Relaxed structures from a DFT study of the aqueous cleavage of the Si-C bond of Si(CH2SiH3)2(OH)-CH2SiH3 (a cluster model of SiC or SiCO) by HF; 3 further explicit waters

They can include metastable forms and fragments. Learned potentials proposed many of the starting structures.

The reactants' complex (3 C, 1 F, 23 H, 4 O and 4 Si atoms, singlet), relaxed in B3LYP-D4 in a continuum of water:
35
pbc="F F F"
O 0.434 -0.543 0.748
Si 0.403 -0.029 -0.844
C -0.682 -1.259 -1.732
Si -0.175 -3.056 -1.65
C 2.144 -0.027 -1.522
Si 2.356 0.38 -3.334
C -0.318 1.693 -0.928
Si -1.904 1.99 0.017
F -1.965 -0.644 4.074
O -1.705 -1.593 1.883
O 1.623 1.012 2.561
O -0.488 1.668 4.175
H -0.881 -1.222 1.448
H -0.735 -0.966 -2.796
H -1.708 -1.177 -1.332
H -1.083 -3.906 -2.465
H -0.215 -3.563 -0.253
H 1.206 -3.248 -2.166
H 2.734 0.703 -0.938
H 2.595 -1.02 -1.343
H 1.814 1.729 -3.647
H 3.79 0.366 -3.726
H 1.642 -0.606 -4.188
H -0.494 1.941 -1.99
H 0.438 2.41 -0.559
H -1.68 1.895 1.482
H -2.451 3.344 -0.268
H -2.948 0.998 -0.352
H -1.849 -1.069 3.14
H -1.581 -2.554 1.915
H 0.884 1.303 3.153
H 0.902 0.036 1.414
H 1.956 1.826 2.153
H -1.043 0.858 4.167
H -1.018 2.328 3.702

The products' complex (3 C, 1 F, 23 H, 4 O and 4 Si atoms, singlet), relaxed in B3LYP-D4 in a continuum of water:
35
pbc="F F F"
O -0.022 1.092 1.187
Si -1.623 0.762 1.109
C -2.216 0.344 -0.593
Si -2.212 1.671 -1.917
C -1.999 -0.521 2.385
Si -1.423 -2.277 2.063
C 1.235 -0.484 -2.046
Si 1.177 -2.296 -1.602
F -2.409 2.132 1.545
O 2.252 -0.329 1.803
O 3.648 1.275 0.065
O 1.401 2.8 -0.243
H 1.373 0.084 1.637
H -3.255 -0.024 -0.502
H -1.616 -0.508 -0.957
H -3.198 2.734 -1.592
H -2.577 1.088 -3.234
H -0.878 2.31 -2.053
H -3.094 -0.554 2.522
H -1.564 -0.186 3.344
H 0.035 -2.327 1.794
H -1.706 -3.134 3.245
H -2.133 -2.852 0.893
H 0.892 0.128 -1.2
H 0.584 -0.276 -2.911
H 1.684 -3.141 -2.717
H -0.213 -2.728 -1.3
H 2.011 -2.581 -0.403
H 2.261 -0.176 -2.301
H 2.157 -1.244 1.497
H 2.267 2.318 -0.204
H 4.359 1.706 0.561
H 3.232 0.644 0.704
H 0.432 1.766 0.599
H 1.141 2.784 -1.177

An intermediate (3 C, 1 F, 23 H, 4 O and 4 Si atoms, singlet), relaxed in B3LYP-D4 in a continuum of water:
35
pbc="F F F"
O 1.657 -0.178 0.725
Si 0.287 0.603 0.876
C 0.359 2.096 1.928
Si 1.995 3.02 2.037
C -1.28 -0.325 0.737
Si -1.761 -1.364 2.239
C 0.203 1.74 -1.33
Si 0.098 2.401 -3.103
F 1.906 -2.182 -0.547
O 0.197 -1.516 -2.557
O -1.854 -3.211 -1.523
O 0.17 -4.04 0.135
H 1.776 -1.093 0.166
H 0.093 1.745 2.945
H -0.445 2.785 1.619
H 2.459 3.404 0.68
H 1.813 4.248 2.849
H 3.024 2.165 2.675
H -2.097 0.393 0.55
H -1.212 -1.001 -0.131
H -1.995 -0.486 3.412
H -0.682 -2.326 2.572
H -3.003 -2.111 1.927
H 0.157 0.647 -1.477
H 1.165 2.096 -0.933
H -1.174 1.949 -3.715
H 1.245 1.877 -3.883
H 0.144 3.882 -3.077
H -0.667 2.161 -0.803
H 0.872 -1.744 -1.879
H -0.59 -2.029 -2.275
H -1.208 -3.536 -0.847
H -2.531 -2.739 -1.017
H 0.854 -3.349 -0.068
H 0.028 -3.982 1.091

An intermediate (3 C, 1 F, 23 H, 4 O and 4 Si atoms, singlet), relaxed in B3LYP-D4 in a continuum of water:
35
pbc="F F F"
O -0.45 0.868 -1.034
Si 0.763 1.35 -0.16
C 2.458 0.857 -0.668
Si 2.907 -0.968 -0.752
C 0.591 2.88 0.844
Si 1.364 2.919 2.56
C -0.617 -2.215 0.808
Si -0.408 -0.731 1.891
F -2.728 1.51 -0.875
O -2.826 -2.563 -2.184
O -0.682 -1.034 -2.946
O -4.006 -0.888 -0.267
H -2.023 -2.05 -2.455
H 2.603 1.288 -1.678
H 3.174 1.361 0.004
H 4.315 -1.11 -1.197
H 2.76 -1.586 0.589
H 2.025 -1.683 -1.705
H -0.481 3.125 0.929
H 1.067 3.682 0.247
H 1.25 4.283 3.131
H 2.796 2.536 2.49
H 0.66 1.961 3.449
H -1.449 -2.828 1.193
H 0.298 -2.826 0.809
H -1.573 0.175 1.963
H 0.144 -1.012 3.234
H 0.699 0.149 1.277
H -0.852 -1.915 -0.223
H -2.478 -3.357 -1.752
H -1.711 1.245 -0.937
H 0.137 -1.553 -2.959
H -0.535 -0.348 -2.247
H -3.603 -1.498 -0.925
H -3.586 -0.025 -0.454

An intermediate (3 C, 1 F, 23 H, 4 O and 4 Si atoms, singlet), relaxed in B3LYP-D4 in a continuum of water:
35
pbc="F F F"
O 0.481 -1.019 -0.105
Si 0.166 0.66 0.263
C -1.228 1.046 1.483
Si -1.999 -0.471 2.242
C 0.835 1.97 -0.929
Si 2 1.286 -2.215
C 1.641 0.673 1.561
Si 2.163 2.278 2.335
F -1.218 0.377 -1.021
O -2.511 -3.765 -0.477
O -0.491 -2.657 -1.697
O -1.438 -0.853 -3.27
H -2.28 -4.589 -0.017
H -2.035 1.611 0.99
H -0.847 1.661 2.315
H -3.026 -0.116 3.264
H -0.987 -1.322 2.925
H -2.682 -1.322 1.23
H 1.396 2.744 -0.379
H 0.013 2.471 -1.463
H 2.577 2.367 -3.064
H 3.144 0.567 -1.591
H 1.319 0.332 -3.131
H 2.553 0.252 1.095
H 1.374 -0.017 2.384
H 1.01 3.133 2.739
H 2.991 3.095 1.404
H 2.986 2.086 3.566
H -1.356 -0.252 -2.477
H -2.788 -3.156 0.229
H 1.23 -1.387 0.384
H -0.077 -1.965 -1.003
H -1.269 -3.112 -1.234
H -0.77 -0.54 -3.899
H -0.876 -2.066 -2.436
